Relaxed point defects in YMgSn2 (I-42m)

Each is one defect in a periodic cell, named by the atoms that it adds and removes. Nearby atoms may have rearranged, and its site needn't be the most stable one. Unless it was free, the lattice is the bulk crystal's, which may come from another functional.

One Y vacancy (Mg16Sn32Y15), relaxed in r2SCAN:
63
Lattice="-8.1805 -8.1805 0 8.1805 -8.1805 0 0 0 11.9523" pbc="T T T"
Sn -0.019 -13.818 0.131
Sn -5.637 -8.199 0.131
Sn 5.637 -8.162 0.131
Sn 0.019 -2.543 0.131
Mg 2.732 -10.912 1.289
Mg -2.732 -5.449 1.289
Mg 5.421 -5.421 1.292
Mg 2.759 -2.759 1.292
Sn -2.489 -10.669 1.925
Y 0 -8.18 1.856
Sn -5.652 -5.652 1.911
Sn 2.489 -5.692 1.925
Sn -2.528 -2.528 1.911
Y 0 -12.253 2.993
Y -4.072 -8.181 2.993
Y 4.072 -8.18 2.993
Y 0 -4.108 2.993
Sn 6.604 -6.604 3.938
Sn 1.577 -1.577 3.938
Sn 1.578 -9.759 4.076
Sn -1.578 -6.602 4.076
Y -4.09 -4.09 4.107
Y 4.09 -4.09 4.099
Mg -6.867 -6.867 4.524
Mg -1.313 -1.313 4.524
Mg -1.378 -9.559 4.712
Mg 1.378 -6.802 4.712
Sn -1.479 -12.33 5.962
Sn 1.466 -12.3 5.979
Sn -4.149 -9.66 5.962
Sn 4.12 -9.647 5.979
Sn -4.12 -6.714 5.979
Sn 4.149 -6.701 5.962
Sn -1.466 -4.061 5.979
Sn 1.479 -4.031 5.962
Mg 1.37 -9.551 7.265
Mg 6.851 -6.851 7.263
Mg -1.37 -6.81 7.265
Mg 1.329 -1.329 7.263
Sn -1.589 -9.769 7.892
Sn -6.59 -6.59 7.935
Sn 1.589 -6.592 7.892
Y -4.09 -4.09 7.86
Y 4.09 -4.09 7.855
Sn -1.59 -1.59 7.935
Y -0.01 -12.269 8.968
Y -4.089 -8.191 8.968
Y 4.089 -8.17 8.968
Y 0.01 -4.092 8.968
Sn 2.514 -10.695 10.035
Sn -2.514 -5.666 10.035
Sn 5.681 -5.681 10.035
Sn 2.5 -2.5 10.035
Y 0 -8.18 10.082
Y 0 0 10.128
Mg -2.736 -10.917 10.67
Mg -5.483 -5.483 10.698
Mg 2.736 -5.444 10.67
Mg -2.697 -2.697 10.698
Sn 0.01 -10.825 11.937
Sn -2.644 -8.171 11.937
Sn 2.644 -8.19 11.937
Sn -0.01 -5.536 11.937

One Mg vacancy (Mg15Sn32Y16), relaxed in r2SCAN:
63
Lattice="-8.1805 -8.1805 0 8.1805 -8.1805 0 0 0 11.9523" pbc="T T T"
Sn -0.003 -13.731 0.004
Sn -0.005 -10.793 0.004
Sn -5.551 -8.184 0.004
Sn -2.612 -8.185 0.004
Sn 5.58 -8.183 0.014
Sn -0.002 -2.6 0.014
Mg 2.747 -10.925 1.265
Mg 5.45 -5.451 1.303
Mg -2.744 -5.433 1.265
Mg 2.729 -2.73 1.303
Sn -2.494 -10.674 1.935
Y 0.013 -8.167 1.878
Y -8.128 -8.128 1.923
Sn -5.674 -5.674 1.922
Sn 2.503 -5.677 1.907
Sn -2.486 -2.486 1.937
Y 0.014 -12.289 2.992
Y -4.108 -8.167 2.992
Y 4.082 -8.177 2.987
Y 0.004 -4.099 2.987
Sn -1.576 -14.765 4.06
Sn -6.584 -9.756 4.06
Sn 1.585 -9.765 4.054
Sn -1.585 -6.596 4.054
Y -4.094 -4.094 4.091
Y 4.077 -4.104 4.092
Mg -1.365 -9.546 4.707
Mg 1.371 -6.809 4.702
Mg -1.344 -1.344 4.709
Sn -1.453 -12.314 5.949
Sn -4.134 -9.633 5.949
Sn 1.477 -12.368 5.956
Sn 4.072 -9.658 5.97
Sn -4.188 -6.703 5.956
Sn 4.128 -6.714 5.952
Sn -1.478 -4.108 5.97
Sn 1.467 -4.053 5.952
Mg -1.311 -15.016 7.248
Mg -6.835 -9.491 7.248
Mg 1.361 -9.587 7.257
Mg -1.407 -6.82 7.257
Y -4.088 -12.268 7.826
Y -4.113 -4.113 7.846
Sn -1.584 -9.765 7.888
Sn 1.569 -6.611 7.883
Sn -1.582 -1.582 7.892
Sn -6.552 -6.552 8
Y 0.005 -12.266 8.959
Y -4.085 -8.176 8.959
Y 4.088 -8.174 8.954
Y 0.007 -4.093 8.954
Sn -2.5 -13.857 10.019
Sn -5.676 -10.68 10.019
Sn 2.512 -10.676 10.031
Sn -2.496 -5.669 10.031
Y -8.177 -8.177 10.087
Y 0.001 -8.179 10.074
Mg 2.728 -5.452 10.646
Mg -2.733 -10.913 10.655
Mg -5.42 -5.42 10.719
Mg -2.726 -2.726 10.658
Sn 2.631 -8.176 11.948
Sn 0.005 -5.55 11.948

One Sn vacancy (Mg16Sn31Y16), relaxed in r2SCAN:
63
Lattice="-8.1805 -8.1805 0 8.1805 -8.1805 0 0 0 11.9523" pbc="T T T"
Sn 0.063 -13.806 0.024
Sn -0.071 -10.838 0.013
Sn -2.679 -8.18 0
Sn 2.605 -8.18 0
Sn 5.516 -8.18 0
Mg -5.384 -10.96 1.174
Mg -2.716 -13.627 1.269
Mg 2.713 -10.95 1.268
Mg -2.777 -5.471 1.284
Sn -2.503 -10.681 1.929
Y 0.008 -8.167 1.851
Y 8.087 -8.146 1.89
Sn -5.701 -5.782 1.903
Sn 2.513 -5.674 1.911
Sn -2.516 -2.515 1.918
Y 0 -12.27 3.015
Y -4.032 -8.166 3.016
Y 4.087 -8.187 2.988
Y 0.001 -4.09 2.961
Sn -6.562 -9.763 3.961
Y 4.033 -12.274 4.095
Sn 1.58 -9.771 4.052
Sn -1.576 -6.586 4.053
Sn 6.595 -6.6 4.088
Y 4.084 -4.107 4.102
Mg -1.343 -9.528 4.705
Mg -6.81 -6.831 4.686
Mg 1.372 -6.813 4.677
Mg -1.348 -1.376 4.685
Sn -1.491 -4.111 5.949
Sn 1.456 -4.068 5.946
Sn 1.456 -12.293 6.006
Sn -1.491 -12.249 6.003
Sn -4.09 -9.659 5.961
Sn 4.086 -9.652 5.963
Sn -4.09 -6.702 5.991
Sn 4.086 -6.709 5.99
Mg -1.343 -6.832 7.247
Mg -1.348 -14.985 7.268
Mg -6.81 -9.53 7.266
Mg 1.372 -9.548 7.275
Y 4.084 -12.253 7.85
Sn -1.576 -9.775 7.9
Sn 6.595 -9.761 7.865
Sn 1.58 -6.59 7.9
Y 4.033 -4.087 7.858
Sn -6.562 -6.598 7.991
Y -4.032 -8.195 8.936
Y 0 -4.091 8.938
Y 0.001 -12.271 8.991
Y 4.087 -8.174 8.964
Sn 2.513 -10.687 10.041
Sn -5.701 -10.579 10.049
Sn -2.503 -5.68 10.023
Sn 5.664 -5.666 10.034
Y 0.008 -8.194 10.102
Y 8.087 -8.215 10.062
Mg -2.777 -10.89 10.669
Mg 2.713 -5.411 10.685
Mg -2.716 -2.734 10.683
Mg -5.384 -5.401 10.779
Sn -0.071 -5.523 11.939
Sn 0.063 -2.555 11.928
